Relaxed structures from a DFT study of interstitial O near the interface of amorphous Al2O3 on amorphous InGa3Zn2O8

They can include metastable forms and reference structures, such as a clean host or a free molecule. Learned potentials proposed many of the starting structures, and made any amorphous part.

A periodic cell (Al52Ga30In10O159Zn20, charge +1, net moment 1 μB), relaxed in r2SCAN:
271
Lattice="11 0 0 0 11 0 0 0 25.3497" pbc="T T T"
Ga 8.337 3.899 0.218
O 7.842 9.362 0.228
O 0.287 9.917 0.284
In 2.468 3.892 0.428
Zn 7.502 0.31 0.727
Zn 3.594 0.695 0.706
O 5.56 7.127 0.676
Ga 9.569 9.104 0.943
Ga 5.512 5.183 0.972
Ga 3.413 7.301 1.016
O 8.917 5.468 1.14
O 5.804 3.177 1.212
O 3.65 5.432 1.177
O 1.501 7.732 1.216
In 10.953 6.195 1.297
O 8.959 2.825 1.596
O 2.959 2.293 1.693
Zn 10.898 2.875 1.691
O 3.289 10.095 1.721
O 0.339 1 1.756
Zn 1.438 9.713 1.912
O 8.96 10.559 2.131
O 6.237 0.34 2.207
O 0.757 4.455 2.34
O 9.834 7.804 2.338
Ga 6.02 2.089 2.634
O 5.982 5.497 2.803
Zn 8.264 6.402 2.753
O 3.916 7.805 2.777
O 7.21 8 3.043
Ga 10.269 0.382 3.154
Zn 8.666 3.685 3.261
Ga 5.595 7.269 3.349
Ga 3.844 9.856 3.444
Ga 2.801 2.009 3.471
In 7.267 10.002 3.481
O 0.36 9.837 3.595
O 4.628 2.536 3.872
O 7.27 2.456 3.937
Zn 4.742 4.567 3.906
O 0.92 6.711 3.855
Ga 10.693 8.076 3.963
O 2.854 0.334 4.124
Ga 1.245 4.803 4.088
O 9.997 1.861 4.271
O 8.701 5.25 4.29
Zn 2.764 7.131 4.316
O 5.402 9.755 4.409
O 1.736 2.94 4.599
O 3.083 5.212 4.679
O 8.648 10.683 4.92
O 2.932 8.903 5.031
Zn 1.591 10.346 5.123
Ga 8.301 1.529 5.2
O 5.151 7.215 5.171
Ga 5.468 2.45 5.571
O 5.889 4.257 5.617
O 10.027 8.005 5.639
O 0.505 4.701 5.833
Zn 10.701 2.899 5.855
Ga 4.593 8.845 5.977
O 6.643 1.148 6.11
In 7.802 4.995 6.197
Zn 4.795 5.842 6.405
O 8.745 2.874 6.484
In 2.424 3.861 6.542
Zn 10.74 6.333 6.597
O 4.03 2.429 6.742
In 9.115 9.58 6.685
O 0.563 10.301 6.694
O 4.513 10.445 6.997
O 7.083 9.167 7.21
O 0.944 2.452 7.437
Ga 6.293 10.809 7.371
O 9.174 5.754 7.481
O 1.337 7.052 7.469
O 6.31 6 7.642
O 3.638 5.082 7.748
Zn 1.519 0.593 7.752
O 4.209 8.044 7.782
Ga 0.862 8.748 7.763
O 8.858 0.265 8.058
In 8.022 2.216 8.45
Ga 4.435 1.914 8.453
O 10.114 8.854 8.451
O 6.116 1.156 8.695
Zn 2.898 6.71 8.681
Ga 3.852 9.78 8.682
In 6.179 7.816 8.763
O 3.135 0.74 8.907
Ga 5.449 4.823 8.937
O 2.023 9.521 8.919
O 7.123 3.988 9.095
Ga 0.363 2.734 9.208
Zn 8.774 5.122 9.239
O 9.637 3.214 9.5
O 5.476 9.687 9.637
O 0.244 0.878 9.718
O 4.51 3.287 9.667
O 1.635 3.945 9.788
Ga 9.589 10.931 9.757
O 4.871 6.297 9.948
Ga 9.506 7.889 9.877
O 7.786 7.3 9.967
O 10.097 6.228 10.331
Zn 1.896 0.051 10.369
Zn 6.287 0.228 10.557
O 8.2 0.982 10.553
O 2.179 6.934 10.621
Ga 3.088 3.339 10.818
O 9.803 9.464 10.945
In 0.792 5.416 11.119
O 2.997 9.834 11.333
O 2.452 1.763 11.547
In 9.122 2.589 11.616
Zn 7.815 6.302 11.713
Ga 4.404 6.381 11.734
O 10.983 3.535 11.933
Ga 2.212 8.314 11.885
O 5.309 1.032 12.044
O 3.516 4.683 12.029
O 8.223 4.465 12.138
O 6.057 6.897 12.4
Zn 3.663 0.189 12.54
O 10.288 1.125 12.813
Ga 1.075 1.563 12.814
Ga 9.851 9.08 12.769
O 8.493 7.829 12.94
O 3.488 7.481 12.984
O 0.639 8.322 12.963
O 0.669 5.625 13.244
Ga 6.181 1.873 13.382
O 1.944 0.07 13.525
Ga 6.73 8.246 13.503
O 8.026 2.129 13.612
Al 0.05 4.052 13.637
O 5.987 3.684 13.665
Zn 4.114 4.166 13.75
Al 7.826 4.091 13.819
O 6.576 10.04 13.76
O 1.279 2.87 14.071
Al 0.744 7.036 14.224
O 9.724 10.04 14.332
Ga 9.442 0.967 14.551
O 9.564 4.046 14.587
O 7.517 5.603 14.79
Al 3.754 7.511 14.815
O 4.229 5.722 15.019
O 5.537 1.367 15.096
O 5.81 7.63 15.084
O 3.36 9.306 15.095
O 10.35 7.271 15.239
Al 1.992 10.475 15.163
O 2.102 6.792 15.271
Al 6.498 10.851 15.294
O 3.316 3.44 15.486
Al 5.904 5.816 15.62
Al 8.805 6.489 15.709
Al 1.473 2.517 15.836
Al 9.971 8.989 15.759
O 8.104 0.362 15.893
O 10.558 1.906 15.883
Al 2.591 5.134 15.883
O 2.309 0.962 16.041
Al 4.835 2.715 16.131
O 8.34 8.232 16.093
O 0.637 9.668 16.084
O 0.892 4.289 16.158
Al 9.877 3.573 16.38
O 5.858 4.149 16.474
O 5.776 9.818 16.508
Al 6.649 8.235 16.729
Al 4.102 9.385 16.723
O 8.161 2.871 16.936
O 9.064 5.201 16.932
O 4.134 7.668 16.993
O 6.778 6.402 17.172
Al 7.389 4.429 17.337
Al 8.076 1.201 17.468
O 4.412 1.948 17.618
O 2.726 5.318 17.637
O 2.934 10.199 17.645
O 1.629 2.533 17.808
Al 1.162 9.618 17.83
Al 2.769 1.035 17.91
Al 2.989 7 18.134
O 10.376 3.456 18.213
Al 1.23 4.343 18.173
O 6.645 0.6 18.326
O 1.531 7.951 18.277
O 10.371 9.077 18.363
O 9.454 0.792 18.509
O 6.986 8.564 18.457
O 0.991 0.226 18.632
Al 0.013 1.805 18.561
O 0.189 5.722 18.604
Al 7.389 6.866 18.949
Al 9.543 5.039 18.963
Al 10.924 7.412 19.049
O 7.617 4.801 19.055
Al 5.262 1.578 19.157
O 9.136 6.862 19.255
Al 6.482 10.065 19.375
Al 9.546 10.246 19.427
O 3.519 0.996 19.638
O 4.829 9.348 19.68
O 3.593 6.802 19.764
O 1.91 4.261 20.019
O 6.17 2.874 20.06
O 6.092 6.46 20.09
O 0.515 1.919 20.294
O 8.033 10.078 20.287
Al 1.065 0.198 20.517
Al 6.283 4.683 20.467
O 5.761 0.46 20.622
Al 3.191 5.332 20.559
O 2.248 9.844 20.601
O 9.782 4.595 20.704
Al 4.998 7.818 20.66
Al 3.959 10.582 20.665
O 0.671 7.207 20.793
O 10.559 10.294 20.844
Al 1.406 3.05 21.238
O 4.564 4.487 21.193
Al 6.574 1.827 21.494
Al 10.992 5.672 21.536
Al 1.861 8.393 21.567
O 6.288 8.568 21.686
O 3.611 8.117 21.917
Al 7.662 9.543 21.938
O 8.288 2.24 21.985
O 7.269 4.837 22.012
Al 8.839 4.005 22.117
O 2.778 2.476 22.237
O 2.391 5.828 22.182
O 1.1 0.435 22.316
O 0.523 4.059 22.382
O 3.999 10.926 22.502
Al 4.152 3.553 22.717
O 9.176 9.071 22.747
Al 10.699 10.22 22.657
O 5.654 2.524 22.84
O 9.92 6.123 22.795
O 7.137 0.047 22.9
Al 2.588 0.874 23.065
O 0.915 8.865 23.057
O 2.908 5.074 23.154
O 5.095 6.327 23.326
Al 6.685 5.74 23.435
Al 8.46 1.265 23.49
Al 4.287 7.841 23.511
Al 9.314 7.501 23.594
Al 5.426 10.743 23.575
O 10.002 0.471 23.899
O 9.289 3.783 23.896
Al 0.045 4.012 24.071
O 7.641 7.105 24.051
O 5.415 9.087 24.187
O 4.091 3.392 24.506
O 2.929 7.933 24.63
O 2.163 0.588 24.717
Al 5.734 2.568 24.768
O 6.679 4.567 24.817
Al 1.119 8.389 24.82
O 5.185 0.825 24.931
O 7.563 1.905 24.871
O 0.892 5.188 25.042
O 10.33 7.736 25.023
O 0.533 2.618 25.055
Al 6.639 8.169 25.104
Al 0.452 0.773 25.249

A periodic cell (Al52Ga30In10O159Zn20, charge +1, net moment 1 μB), relaxed in r2SCAN:
271
Lattice="11 0 0 0 11 0 0 0 25.3497" pbc="T T T"
Ga 8.406 3.915 0.267
O 7.887 9.388 0.316
In 2.526 3.899 0.435
O 0.231 9.962 0.367
Zn 3.597 0.688 0.677
Zn 7.585 0.351 0.753
O 5.626 7.181 0.769
O 1.656 7.608 0.889
Ga 5.582 5.199 1.009
Ga 9.568 9.107 1.037
Ga 3.516 7.276 1.058
O 5.783 3.191 1.235
O 3.727 5.425 1.197
O 9.014 5.464 1.187
In 0.055 6.19 1.226
O 8.963 2.809 1.647
O 2.973 2.282 1.674
Zn 10.914 2.875 1.75
O 3.302 10.056 1.668
O 0.348 0.981 1.846
Zn 1.445 10.225 1.98
O 6.262 0.345 2.19
O 8.973 10.589 2.196
O 0.836 4.457 2.312
O 9.941 7.789 2.35
Ga 6.035 2.084 2.64
O 6.04 5.5 2.836
Zn 8.378 6.408 2.811
O 3.962 7.808 2.809
O 7.301 8.001 3.119
Ga 10.222 0.395 3.292
Zn 8.691 3.659 3.327
Ga 5.669 7.277 3.366
Ga 3.854 9.806 3.411
Ga 2.832 2.027 3.466
In 7.283 10.026 3.503
O 0.372 9.873 3.644
O 1.02 6.733 3.786
O 4.644 2.526 3.882
Zn 4.798 4.566 3.937
O 2.806 0.303 4.003
O 7.263 2.442 3.971
Ga 10.788 8.087 3.976
Ga 1.295 4.817 4.07
O 9.983 1.942 4.318
O 8.727 5.232 4.343
Zn 2.833 7.129 4.387
O 5.413 9.762 4.383
O 1.765 2.951 4.587
O 3.127 5.207 4.692
O 8.718 10.718 4.92
O 2.97 8.923 5.043
O 5.174 7.222 5.18
Zn 1.637 10.359 5.163
Ga 8.294 1.545 5.265
Ga 5.488 2.432 5.587
O 5.9 4.245 5.648
O 10.075 8.003 5.635
O 0.532 4.73 5.805
Zn 10.67 2.971 5.913
Ga 4.646 8.866 5.985
O 6.647 1.113 6.127
In 7.8 5 6.249
Zn 4.797 5.858 6.427
O 8.733 2.881 6.548
In 2.439 3.865 6.54
Zn 10.754 6.335 6.622
O 4.029 2.42 6.733
In 9.134 9.567 6.696
O 0.565 10.307 6.702
O 4.547 10.457 6.995
O 7.091 9.15 7.168
O 0.94 2.482 7.447
O 1.375 7.059 7.437
Ga 6.326 10.797 7.449
O 9.206 5.732 7.512
O 6.317 6.005 7.652
Zn 1.485 0.607 7.778
O 3.638 5.088 7.755
O 4.229 8.048 7.786
Ga 0.871 8.74 7.767
O 8.819 0.236 8.092
Ga 4.428 1.92 8.451
In 8.029 2.227 8.525
O 10.129 8.825 8.458
O 6.118 1.194 8.713
Zn 2.892 6.706 8.717
Ga 3.859 9.786 8.668
In 6.192 7.818 8.771
O 3.135 0.732 8.886
O 2.033 9.514 8.912
Ga 5.447 4.829 8.957
O 7.127 4.014 9.113
Ga 0.369 2.747 9.227
Zn 8.778 5.139 9.284
O 9.653 3.229 9.551
O 5.529 9.735 9.573
O 0.25 0.872 9.696
O 4.496 3.295 9.661
O 1.616 3.964 9.821
Ga 9.583 10.941 9.796
Ga 9.52 7.904 9.919
O 4.855 6.307 9.956
O 7.794 7.316 9.972
Zn 1.913 0.03 10.364
O 10.078 6.234 10.391
Zn 6.297 0.256 10.575
O 8.206 1.018 10.567
O 2.119 6.926 10.62
Ga 3.079 3.343 10.82
O 9.803 9.478 10.978
In 0.76 5.397 11.202
O 3.031 9.798 11.301
O 2.444 1.741 11.492
In 9.159 2.604 11.679
Zn 7.851 6.309 11.732
Ga 4.43 6.365 11.758
Ga 2.206 8.299 11.884
O 5.307 1.034 12.05
O 3.526 4.672 12.034
O 0.009 3.528 12.057
O 8.201 4.459 12.129
O 6.08 6.899 12.395
Zn 3.67 0.169 12.518
O 10.279 1.046 12.792
Ga 1.053 1.544 12.754
Ga 9.859 9.109 12.833
O 3.492 7.47 12.972
O 8.508 7.837 12.955
O 0.638 8.335 12.983
O 0.677 5.644 13.303
Ga 6.183 1.865 13.396
O 1.951 0.044 13.463
Ga 6.743 8.239 13.516
O 8.027 2.106 13.613
O 5.987 3.676 13.662
Al 0.155 4.057 13.832
Zn 4.103 4.115 13.752
Al 7.828 4.088 13.816
O 6.568 10.033 13.759
O 1.362 2.77 14.032
Al 0.724 7.074 14.27
O 9.71 10.021 14.422
Ga 9.445 0.936 14.56
O 9.537 4.019 14.577
O 7.505 5.603 14.776
Al 3.754 7.5 14.804
O 4.204 5.696 14.995
O 5.521 1.356 15.105
O 5.771 7.608 15.069
O 3.381 9.306 15.072
Al 2.013 10.472 15.102
O 2.105 6.817 15.283
O 10.351 7.289 15.321
Al 6.486 10.841 15.295
O 3.309 3.419 15.494
Al 5.881 5.775 15.593
Al 8.793 6.492 15.7
Al 1.496 2.49 15.804
Al 2.539 5.117 15.825
O 8.08 0.364 15.898
O 10.558 1.892 15.876
O 0.829 4.281 15.861
Al 9.962 9.001 15.928
O 2.327 0.936 16.03
O 0.696 9.664 16.018
Al 4.816 2.693 16.15
O 8.281 8.211 16.067
Al 9.867 3.572 16.36
O 5.852 4.117 16.462
O 5.76 9.807 16.503
Al 6.604 8.204 16.696
Al 4.088 9.368 16.709
O 8.165 2.88 16.938
O 9.048 5.191 16.918
O 4.098 7.652 16.994
O 6.724 6.365 17.153
Al 7.372 4.424 17.34
Al 8.055 1.22 17.449
O 2.638 5.276 17.572
O 4.383 1.953 17.653
Al 1.195 9.639 17.745
O 2.958 10.197 17.658
O 1.619 2.557 17.756
Al 2.761 1.028 17.904
Al 2.896 6.956 18.072
O 10.25 9.131 18.093
O 10.408 3.475 18.191
O 1.466 7.97 18.2
O 6.62 0.641 18.302
Al 1.268 4.325 18.329
O 6.904 8.534 18.426
O 9.422 0.81 18.5
Al 10.998 1.798 18.532
O 0.977 0.212 18.58
O 0.219 5.743 18.585
Al 9.553 5.075 18.922
Al 7.337 6.83 18.883
Al 10.83 7.455 18.922
O 7.594 4.795 19.065
O 9.079 6.884 19.05
Al 5.214 1.589 19.203
Al 6.452 10.093 19.285
Al 9.495 10.226 19.346
O 4.823 9.375 19.63
O 3.478 0.96 19.667
O 3.528 6.755 19.694
O 6.062 2.922 20.133
O 1.964 4.221 20.058
O 6.06 6.466 20.073
O 0.548 1.888 20.25
O 7.981 9.98 20.229
Al 1.059 0.143 20.473
Al 6.251 4.715 20.53
Al 4.894 7.791 20.455
O 5.793 0.467 20.595
O 0.261 7.547 20.649
O 2.202 9.752 20.615
O 9.867 4.751 20.655
Al 3.885 10.509 20.673
Al 3.011 5.479 20.794
O 10.489 10.34 20.765
Al 1.371 3.028 21.247
O 4.451 4.609 21.376
Al 6.664 1.813 21.476
Al 0.088 5.89 21.499
Al 1.809 8.148 21.533
O 3.683 8.135 21.808
O 6.175 8.536 21.769
O 1.852 6.237 21.885
Al 7.602 9.557 21.912
O 8.357 2.347 21.958
O 7.317 4.87 22.024
Al 9.003 4.175 22.123
O 1.085 0.368 22.283
O 2.753 2.458 22.273
O 0.397 3.907 22.389
O 4.023 10.949 22.496
Al 10.653 10.188 22.567
Al 4.213 3.404 22.662
O 9.11 9.068 22.717
O 7.177 0.151 22.796
O 5.707 2.455 22.845
O 9.89 6.078 22.785
O 0.786 8.779 23.038
Al 2.554 0.82 23.053
Al 4.889 8.035 23.07
O 5.207 6.384 23.388
Al 8.519 1.377 23.459
Al 6.754 5.724 23.478
Al 9.329 7.503 23.573
Al 5.483 10.913 23.557
O 10.006 0.471 23.869
O 9.291 3.792 23.953
Al 0.061 3.953 24.078
O 7.687 7.108 24.116
O 5.663 9.255 24.168
O 4.122 3.53 24.424
O 2.76 9.074 24.393
O 3.538 7.994 24.515
O 2.105 0.635 24.72
Al 5.773 2.643 24.788
Al 0.953 8.527 24.84
O 5.152 0.931 24.931
O 7.584 1.902 24.875
O 6.727 4.557 24.867
O 0.994 5.125 24.972
O 10.283 7.764 25.047
O 0.443 2.595 25.139
Al 0.379 0.793 25.223
Al 6.705 8.204 25.164

A periodic cell (Al52Ga30In10O159Zn20, charge +1, net moment 1 μB), relaxed in r2SCAN:
271
Lattice="11 0 0 0 11 0 0 0 25.3497" pbc="T T T"
Ga 8.354 3.917 0.23
O 7.856 9.375 0.227
O 0.275 9.901 0.304
In 2.509 3.88 0.414
Zn 7.556 0.329 0.743
Zn 3.59 0.66 0.698
O 5.547 7.167 0.677
Ga 9.573 9.092 0.943
Ga 5.519 5.212 0.964
Ga 3.429 7.322 1.007
O 8.938 5.478 1.139
O 5.768 3.188 1.203
O 3.66 5.444 1.155
O 1.508 7.722 1.2
In 10.977 6.186 1.267
O 8.969 2.831 1.603
O 2.975 2.28 1.672
Zn 10.913 2.867 1.701
O 3.286 10.071 1.72
O 0.342 0.991 1.77
Zn 1.434 9.69 1.924
O 8.968 10.557 2.139
O 6.249 0.345 2.192
O 0.769 4.457 2.328
O 9.851 7.796 2.331
Ga 6.017 2.093 2.62
O 5.99 5.508 2.793
Zn 8.282 6.404 2.757
O 3.917 7.797 2.785
O 7.223 8.003 3.045
Ga 10.273 0.376 3.172
Zn 8.68 3.676 3.277
Ga 5.605 7.279 3.355
Ga 3.842 9.846 3.447
Ga 2.807 2.007 3.457
In 7.27 10.008 3.48
O 0.363 9.829 3.606
O 4.63 2.539 3.864
O 7.268 2.453 3.93
Zn 4.755 4.574 3.901
O 0.927 6.71 3.861
Ga 10.693 8.068 3.967
O 2.852 0.332 4.112
Ga 1.252 4.803 4.08
O 9.996 1.869 4.273
O 8.704 5.249 4.295
Zn 2.769 7.129 4.324
O 5.405 9.75 4.401
O 1.742 2.941 4.581
O 3.092 5.21 4.676
O 8.659 10.686 4.917
O 2.939 8.904 5.037
Zn 1.598 10.347 5.131
Ga 8.297 1.529 5.202
O 5.162 7.216 5.177
Ga 5.471 2.45 5.563
O 5.893 4.258 5.612
O 10.021 7.999 5.642
O 0.511 4.698 5.827
Zn 10.695 2.904 5.866
Ga 4.602 8.844 5.982
O 6.639 1.141 6.098
In 7.802 4.996 6.205
Zn 4.795 5.841 6.409
O 8.741 2.873 6.488
In 2.428 3.859 6.537
Zn 10.744 6.329 6.599
O 4.035 2.43 6.738
In 9.121 9.582 6.689
O 0.556 10.298 6.694
O 4.519 10.446 6.995
O 7.086 9.168 7.206
O 0.947 2.452 7.438
Ga 6.299 10.811 7.376
O 9.182 5.744 7.485
O 1.336 7.055 7.47
O 6.311 6.002 7.646
O 3.634 5.085 7.747
Zn 1.51 0.586 7.765
O 4.212 8.046 7.788
Ga 0.858 8.748 7.772
O 8.859 0.265 8.062
Ga 4.439 1.92 8.451
In 8.031 2.219 8.463
O 10.115 8.866 8.472
O 6.122 1.164 8.692
Zn 2.896 6.708 8.688
Ga 3.856 9.786 8.682
In 6.183 7.82 8.768
O 3.141 0.744 8.907
Ga 5.455 4.827 8.944
O 2.023 9.536 8.91
O 7.129 3.993 9.098
Ga 0.37 2.738 9.211
Zn 8.78 5.125 9.248
O 9.645 3.217 9.51
O 5.485 9.697 9.63
O 0.251 0.877 9.714
O 4.512 3.292 9.666
O 1.635 3.953 9.794
Ga 9.597 10.924 9.762
Ga 9.509 7.9 9.904
O 4.87 6.3 9.954
O 7.787 7.309 9.975
O 10.089 6.231 10.347
Zn 1.905 0.057 10.376
Zn 6.298 0.232 10.557
O 8.21 0.984 10.554
O 2.157 6.942 10.616
Ga 3.091 3.347 10.818
O 9.808 9.47 10.973
In 0.787 5.419 11.134
O 3.001 9.829 11.329
O 2.457 1.768 11.544
In 9.135 2.582 11.631
Zn 7.837 6.302 11.723
Ga 4.427 6.377 11.747
O 10.993 3.534 11.948
Ga 2.213 8.311 11.889
O 5.322 1.03 12.046
O 3.523 4.685 12.034
O 8.232 4.46 12.141
O 6.077 6.893 12.409
Zn 3.679 0.184 12.533
O 10.303 1.111 12.825
Ga 1.087 1.567 12.819
Ga 9.862 9.09 12.809
O 3.501 7.483 12.977
O 8.511 7.825 12.957
O 0.649 8.33 12.983
O 0.658 5.639 13.261
Ga 6.191 1.868 13.389
O 1.972 0.079 13.523
Ga 6.747 8.241 13.517
O 8.036 2.124 13.616
O 5.993 3.681 13.661
Al 0.061 4.057 13.654
Al 7.832 4.088 13.821
Zn 4.117 4.152 13.755
O 6.586 10.035 13.764
O 1.294 2.874 14.075
Al 0.742 7.049 14.25
O 9.732 10.031 14.384
Ga 9.457 0.954 14.568
O 9.569 4.042 14.591
O 7.522 5.603 14.787
Al 3.765 7.512 14.807
O 4.231 5.718 15.016
O 5.541 1.36 15.101
O 5.8 7.623 15.087
O 3.381 9.305 15.102
Al 2.021 10.483 15.16
O 2.116 6.8 15.275
O 10.364 7.281 15.289
Al 6.505 10.844 15.3
O 3.325 3.438 15.496
Al 5.905 5.804 15.615
Al 8.809 6.493 15.71
Al 1.491 2.525 15.841
O 8.106 0.364 15.9
O 10.572 1.908 15.891
Al 2.605 5.141 15.889
Al 9.981 8.997 15.851
O 2.328 0.97 16.047
Al 4.839 2.704 16.14
O 8.323 8.223 16.092
O 0.678 9.675 16.069
O 0.909 4.295 16.154
Al 9.875 3.569 16.381
O 5.863 4.137 16.466
O 5.782 9.81 16.51
Al 6.638 8.221 16.732
Al 4.111 9.379 16.736
O 8.164 2.87 16.936
O 9.058 5.194 16.927
O 4.137 7.668 17.03
O 6.762 6.383 17.172
Al 7.388 4.426 17.333
Al 8.07 1.204 17.47
O 4.424 1.953 17.64
O 2.735 5.324 17.645
O 2.95 10.21 17.651
O 1.643 2.544 17.818
Al 1.187 9.635 17.807
Al 2.784 1.044 17.92
O 10.387 3.465 18.207
Al 1.234 4.359 18.168
Al 2.974 7.006 18.159
O 10.322 9.098 18.234
O 6.646 0.585 18.322
O 1.516 7.971 18.274
O 9.457 0.812 18.502
O 6.959 8.541 18.462
O 0.987 0.225 18.626
Al 0.02 1.815 18.558
O 0.189 5.741 18.563
Al 9.55 5.049 18.945
Al 7.357 6.844 18.942
Al 10.879 7.429 18.985
O 7.617 4.788 19.055
Al 5.275 1.553 19.175
O 9.108 6.868 19.188
Al 6.474 10.047 19.375
Al 9.548 10.251 19.385
O 3.526 0.98 19.653
O 4.816 9.332 19.667
O 3.55 6.8 19.808
O 6.209 2.835 20.077
O 1.92 4.307 20.053
O 6.058 6.418 20.088
O 0.537 1.932 20.284
O 8.043 10.078 20.256
Al 1.059 0.195 20.509
Al 6.325 4.644 20.474
O 5.779 0.424 20.618
Al 3.256 5.303 20.59
O 2.221 9.823 20.617
O 9.799 4.638 20.682
O 0.488 7.32 20.731
Al 5.002 7.818 20.667
Al 3.93 10.539 20.669
O 10.544 10.298 20.813
Al 1.383 3.083 21.246
O 4.597 4.409 21.223
Al 6.667 1.756 21.484
Al 10.956 5.749 21.561
Al 1.845 8.331 21.586
O 6.33 8.553 21.648
O 3.645 8.183 21.905
Al 7.678 9.556 21.913
O 8.343 2.29 21.994
O 7.26 4.835 22.034
O 2.751 2.47 22.247
Al 8.89 4.106 22.153
O 1.065 0.449 22.305
O 2.695 5.593 22.337
O 0.484 4.071 22.387
O 1.684 6.45 22.491
O 3.991 10.948 22.494
Al 4.229 3.374 22.642
Al 10.685 10.222 22.638
O 9.172 9.066 22.742
O 5.705 2.415 22.834
O 9.75 6.065 22.764
O 7.167 0.089 22.856
Al 2.555 0.843 23.058
O 0.9 8.904 23.063
O 5.07 6.356 23.338
Al 6.656 5.757 23.436
Al 8.5 1.327 23.5
Al 4.294 7.888 23.497
Al 9.276 7.493 23.592
Al 5.438 10.806 23.552
O 10.007 0.471 23.917
O 9.316 3.753 23.938
Al 0.076 3.97 24.084
O 7.611 7.12 24.069
O 5.436 9.139 24.159
O 4.11 3.487 24.404
O 2.942 7.98 24.628
O 2.152 0.55 24.713
Al 5.749 2.59 24.772
O 6.686 4.576 24.822
Al 1.121 8.402 24.806
O 5.158 0.864 24.923
O 7.564 1.91 24.884
O 0.952 5.166 25.009
O 10.339 7.71 24.994
O 0.565 2.595 25.073
Al 6.629 8.208 25.102
Al 0.448 0.752 25.261
